Relaxed surfaces of LaIr2SiBe (I4mm)

Miller indices refer to the conventional cell with roughly a = 4.0 Å, c = 10.2 Å. A slab's termination, or an adsorbate's site, needn't be the most stable one. Unless it was free, the lattice is the bulk crystal's, which may come from another functional.

A (001) slab (6 Be, 12 Ir, 6 La and 6 Si atoms), relaxed in r2SCAN with the first 12 atoms held:
30
Lattice="5.8443 0 0 0 5.8443 0 0 0 30.7089" pbc="T T F"
La 2.922 0 12.843
La 0 2.922 12.843
Be 0 0 14.287
Be 2.922 2.922 14.287
Ir 1.461 1.461 15.306
Ir 4.383 1.461 15.306
Ir 1.461 4.383 15.306
Ir 4.383 4.383 15.306
Si 2.922 0 16.453
Si 0 2.922 16.453
La 0 0 17.866
La 2.922 2.922 17.866
La 0 0 8.153
Be 2.922 0 9.38
Be 0 2.922 9.396
Ir 1.477 1.474 10.252
Ir 4.368 1.474 10.252
Ir 1.477 4.37 10.252
Ir 4.368 4.37 10.252
Si 0 0 11.431
Si 2.922 2.922 11.474
Be 2.922 0 19.223
Be 0 2.922 19.344
Ir 1.498 1.425 20.319
Ir 4.346 1.425 20.319
Ir 1.498 4.42 20.319
Ir 4.346 4.42 20.319
Si 0 0 21.473
Si 2.922 2.922 21.472
La 0 2.922 22.518

A (001) slab (3 Be, 6 Ir, 3 La and 3 Si atoms), relaxed in r2SCAN with the first 5 atoms held:
15
Lattice="4.1326 0 0 0 4.1326 0 0 0 29.2645" pbc="T T F"
Be 2.066 2.066 12.843
Ir 2.066 0 13.862
Ir 0 2.066 13.862
Si 0 0 15.008
La 2.066 2.066 16.422
Be 0 0 8.037
Ir 2.066 0 8.87
Ir 0 2.066 8.87
Si 2.066 2.066 9.968
La 0 0 11.413
Be 0 0 17.83
Ir 2.066 0 18.896
Ir 0 2.066 18.896
Si 2.066 2.066 20.098
La 0 0 21.193
